Relaxed surfaces of RhPt3Sb4 (P2/m)

Miller indices refer to the conventional cell with roughly a = 5.5 Å, b = 4.1 Å, c = 7.1 Å, beta = 90.1°. A slab's termination, or an adsorbate's site, needn't be the most stable one. Unless it was free, the lattice is the bulk crystal's, which may come from another functional.

A (111) slab with H added as an adsorbate (1 H, 18 Pt, 6 Rh and 24 Sb atoms), relaxed in RPBE with the first 26 atoms held:
49
Lattice="8.4023 0 0 -4.15 13.3556 0 0 0 23.4742" pbc="T T F"
Rh -2.094 11.75 6.457
Pt 2.126 11.716 6.478
Sb -0.02 7.417 7.073
Sb 4.26 7.402 7.061
Sb 2.108 0.829 7.196
Sb 6.339 0.846 7.172
Sb 2.128 4.202 7.65
Pt -2.093 9.127 7.584
Pt 2.128 9.125 7.584
Pt 0.017 2.577 7.728
Pt 4.223 2.559 7.739
Sb 6.313 4.239 7.691
Sb -0.021 10.896 7.717
Sb 4.257 10.908 7.74
Pt 2.127 6.666 8.777
Rh 6.32 6.673 8.803
Rh 0.045 0.051 8.967
Pt 4.219 0.062 9.021
Sb -2.129 9.039 10.325
Sb 2.166 9.107 10.318
Sb -0.004 2.432 10.429
Sb 4.239 2.496 10.459
Pt 2.119 4.328 10.487
Pt 6.321 4.328 10.487
Pt 0.044 11.006 10.487
Pt 4.246 11.006 10.487
Sb -0.001 6.167 10.502
Sb 4.249 6.268 10.545
Sb -2.065 12.878 10.681
Sb 2.2 12.924 10.695
Pt 0.009 8.513 11.844
Rh 4.18 8.656 12.008
Rh 6.351 1.991 12.133
Pt 2.086 1.997 12.17
Pt 4.253 6.094 13.223
Rh 1.716 10.223 13.197
Sb 4.245 11.134 13.237
Sb 2.125 4.449 13.308
Sb 6.349 4.395 13.28
Pt 0.022 6.097 13.255
Pt -1.953 12.895 13.388
Pt 2.151 12.942 13.42
H 0.059 9.599 13.456
Pt -1.709 10.11 13.486
Sb 0.006 1.264 13.889
Sb 4.263 1.372 13.936
Sb 2.175 7.75 13.921
Sb -2.096 7.596 14.143
Sb 0.108 11.663 14.824

A (111) slab with S added as an adsorbate (18 Pt, 6 Rh, 1 S and 24 Sb atoms), relaxed in RPBE with the first 26 atoms held:
49
Lattice="8.4023 0 0 -4.15 13.3556 0 0 0 23.4742" pbc="T T F"
Rh -2.094 11.75 6.457
Pt 2.126 11.716 6.478
Sb -0.02 7.417 7.073
Sb 4.26 7.402 7.061
Sb 2.108 0.829 7.196
Sb 6.339 0.846 7.172
Sb 2.128 4.202 7.65
Pt -2.093 9.127 7.584
Pt 2.128 9.125 7.584
Pt 0.017 2.577 7.728
Pt 4.223 2.559 7.739
Sb 6.313 4.239 7.691
Sb -0.021 10.896 7.717
Sb 4.257 10.908 7.74
Pt 2.127 6.666 8.777
Rh 6.32 6.673 8.803
Rh 0.045 0.051 8.967
Pt 4.219 0.062 9.021
Sb -2.129 9.039 10.325
Sb 2.166 9.107 10.318
Sb -0.004 2.432 10.429
Sb 4.239 2.496 10.459
Pt 2.119 4.328 10.487
Pt 6.321 4.328 10.487
Pt 0.044 11.006 10.487
Pt 4.246 11.006 10.487
Sb 0 6.147 10.545
Sb 4.242 6.197 10.549
Sb -2.099 12.915 10.659
Sb 2.243 12.976 10.663
Pt 0.013 8.644 11.972
Rh 4.198 8.591 11.973
Pt 2.131 2.005 12.234
Rh 6.316 1.975 12.203
Sb 0.1 11.24 13.139
Sb 2.112 4.502 13.316
Sb 6.341 4.461 13.284
Pt 4.233 6.128 13.263
Pt 0.018 6.166 13.277
Sb 4.281 10.94 13.42
Pt 2.291 12.841 13.426
Pt -2.071 12.876 13.404
Sb -2.107 7.942 13.77
Sb 2.13 7.952 13.774
Sb 4.295 1.189 13.908
Sb -0.002 1.306 13.92
Rh 1.915 10.39 14.741
Pt -1.824 10.431 14.78
S 0.093 10.293 16.079

A (111) slab with S added as an adsorbate (18 Pt, 6 Rh, 1 S and 24 Sb atoms), relaxed in RPBE with the first 26 atoms held:
49
Lattice="8.4023 0 0 -4.15 13.3556 0 0 0 23.4742" pbc="T T F"
Rh -2.094 11.75 6.457
Pt 2.126 11.716 6.478
Sb -0.02 7.417 7.073
Sb 4.26 7.402 7.061
Sb 2.108 0.829 7.196
Sb 6.339 0.846 7.172
Sb 2.128 4.202 7.65
Pt -2.093 9.127 7.584
Pt 2.128 9.125 7.584
Pt 0.017 2.577 7.728
Pt 4.223 2.559 7.739
Sb 6.313 4.239 7.691
Sb -0.021 10.896 7.717
Sb 4.257 10.908 7.74
Pt 2.127 6.666 8.777
Rh 6.32 6.673 8.803
Rh 0.045 0.051 8.967
Pt 4.219 0.062 9.021
Sb -2.129 9.039 10.325
Sb 2.166 9.107 10.318
Sb -0.004 2.432 10.429
Sb 4.239 2.496 10.459
Pt 2.119 4.328 10.487
Pt 6.321 4.328 10.487
Pt 0.044 11.006 10.487
Pt 4.246 11.006 10.487
Sb 0.001 6.186 10.507
Sb 4.243 6.222 10.544
Sb -2.081 12.902 10.629
Sb 2.22 12.968 10.626
Pt -0.021 8.595 11.938
Rh 4.268 8.575 11.972
Pt 2.115 1.971 12.167
Rh 6.317 1.954 12.163
Pt 0.014 6.107 13.227
Rh 2.114 9.911 13.153
Sb 2.086 4.411 13.346
Sb 6.326 4.381 13.292
Pt 4.198 6.06 13.254
Sb 4.326 11.119 13.303
Sb -0.035 11.207 13.323
Pt 2.169 12.815 13.328
Pt -2.087 12.888 13.374
Sb -2.119 7.795 13.697
Sb -0.056 1.267 13.902
Sb 4.26 1.252 13.89
Sb 2.143 7.587 14.179
Pt -2.048 10.439 14.83
S -2.137 8.532 16.069

A (111) slab (18 Pt, 6 Rh and 24 Sb atoms), relaxed in RPBE with the first 26 atoms held:
48
Lattice="8.4023 0 0 -4.15 13.3556 0 0 0 23.4742" pbc="T T F"
Rh -2.094 11.75 6.457
Pt 2.126 11.716 6.478
Sb -0.02 7.417 7.073
Sb 4.26 7.402 7.061
Sb 2.108 0.829 7.196
Sb 6.339 0.846 7.172
Sb 2.128 4.202 7.65
Pt -2.093 9.127 7.584
Pt 2.128 9.125 7.584
Pt 0.017 2.577 7.728
Pt 4.223 2.559 7.739
Sb 6.313 4.239 7.691
Sb -0.021 10.896 7.717
Sb 4.257 10.908 7.74
Pt 2.127 6.666 8.777
Rh 6.32 6.673 8.803
Rh 0.045 0.051 8.967
Pt 4.219 0.062 9.021
Sb -2.129 9.039 10.325
Sb 2.166 9.107 10.318
Sb -0.004 2.432 10.429
Sb 4.239 2.496 10.459
Pt 2.119 4.328 10.487
Pt 6.321 4.328 10.487
Pt 0.044 11.006 10.487
Pt 4.246 11.006 10.487
Sb 0.001 6.155 10.515
Sb 4.243 6.211 10.545
Sb -2.077 12.897 10.662
Sb 2.22 12.967 10.653
Pt 0.027 8.594 11.95
Rh 4.203 8.601 11.986
Pt 2.119 1.995 12.202
Rh 6.324 1.981 12.166
Pt 0.012 6.105 13.237
Pt 4.22 6.088 13.249
Sb 4.237 11.075 13.246
Sb 6.328 4.419 13.291
Sb 2.108 4.463 13.328
Sb 0.12 11.102 13.259
Pt -2.036 12.881 13.386
Pt 2.192 12.882 13.386
Sb -2.102 7.822 13.811
Sb 2.135 7.851 13.793
Sb -0.01 1.249 13.906
Sb 4.263 1.232 13.897
Pt -2.024 10.307 14.516
Rh 2.184 10.286 14.556

A (111) slab with S added as an adsorbate (18 Pt, 6 Rh, 1 S and 24 Sb atoms), relaxed in RPBE with the first 26 atoms held:
49
Lattice="8.4023 0 0 -4.15 13.3556 0 0 0 23.4742" pbc="T T F"
Rh -2.094 11.75 6.457
Pt 2.126 11.716 6.478
Sb -0.02 7.417 7.073
Sb 4.26 7.402 7.061
Sb 2.108 0.829 7.196
Sb 6.339 0.846 7.172
Sb 2.128 4.202 7.65
Pt -2.093 9.127 7.584
Pt 2.128 9.125 7.584
Pt 0.017 2.577 7.728
Pt 4.223 2.559 7.739
Sb 6.313 4.239 7.691
Sb -0.021 10.896 7.717
Sb 4.257 10.908 7.74
Pt 2.127 6.666 8.777
Rh 6.32 6.673 8.803
Rh 0.045 0.051 8.967
Pt 4.219 0.062 9.021
Sb -2.129 9.039 10.325
Sb 2.166 9.107 10.318
Sb -0.004 2.432 10.429
Sb 4.239 2.496 10.459
Pt 2.119 4.328 10.487
Pt 6.321 4.328 10.487
Pt 0.044 11.006 10.487
Pt 4.246 11.006 10.487
Sb -0.006 6.188 10.502
Sb 4.246 6.25 10.563
Sb -2.051 12.859 10.708
Sb 2.191 12.922 10.685
Pt -0.059 8.575 11.902
Rh 4.222 8.64 12.037
Pt 2.119 1.967 12.145
Rh 6.314 1.99 12.141
Pt 0.076 6.093 13.213
Rh 1.834 9.976 13.245
Sb 4.185 11.062 13.241
Sb 2.165 4.427 13.311
Sb 6.369 4.414 13.283
Pt 4.279 6.109 13.26
Pt 2.128 12.896 13.422
Pt -2.148 12.964 13.469
Sb -2.019 7.916 13.729
Sb -0.084 1.326 13.901
Sb 4.244 1.251 13.927
Pt -0.82 10.409 13.929
Sb 2.167 7.61 14.142
S -2.532 11.349 15.174
Sb 1.161 11.312 15.342

A (111) slab with S added as an adsorbate (18 Pt, 6 Rh, 1 S and 24 Sb atoms), relaxed in RPBE with the first 26 atoms held:
49
Lattice="8.4023 0 0 -4.15 13.3556 0 0 0 23.4742" pbc="T T F"
Rh -2.094 11.75 6.457
Pt 2.126 11.716 6.478
Sb -0.02 7.417 7.073
Sb 4.26 7.402 7.061
Sb 2.108 0.829 7.196
Sb 6.339 0.846 7.172
Sb 2.128 4.202 7.65
Pt -2.093 9.127 7.584
Pt 2.128 9.125 7.584
Pt 0.017 2.577 7.728
Pt 4.223 2.559 7.739
Sb 6.313 4.239 7.691
Sb -0.021 10.896 7.717
Sb 4.257 10.908 7.74
Pt 2.127 6.666 8.777
Rh 6.32 6.673 8.803
Rh 0.045 0.051 8.967
Pt 4.219 0.062 9.021
Sb -2.129 9.039 10.325
Sb 2.166 9.107 10.318
Sb -0.004 2.432 10.429
Sb 4.239 2.496 10.459
Pt 2.119 4.328 10.487
Pt 6.321 4.328 10.487
Pt 0.044 11.006 10.487
Pt 4.246 11.006 10.487
Sb 0.003 6.15 10.492
Sb 4.245 6.251 10.566
Sb -2.062 12.902 10.653
Sb 2.163 12.89 10.824
Pt 0.1 8.51 11.842
Rh 4.184 8.693 12.037
Pt 2.087 2.048 12.169
Rh 6.307 1.954 12.155
Pt -0.1 6.097 13.231
Sb 4.383 11.109 13.232
Sb 6.246 4.404 13.28
Sb 2.057 4.501 13.306
Pt 4.175 6.151 13.252
Pt -1.597 10.111 13.267
Rh 1.584 10.379 13.296
Pt -2.057 12.963 13.372
Pt 2.142 13.096 13.738
Sb 2.039 7.849 13.811
Sb 0.004 1.405 13.95
Sb 4.184 1.425 13.966
Sb -2.136 7.679 14.123
Sb -0.186 11.631 14.883
S 2.806 11.308 15.177
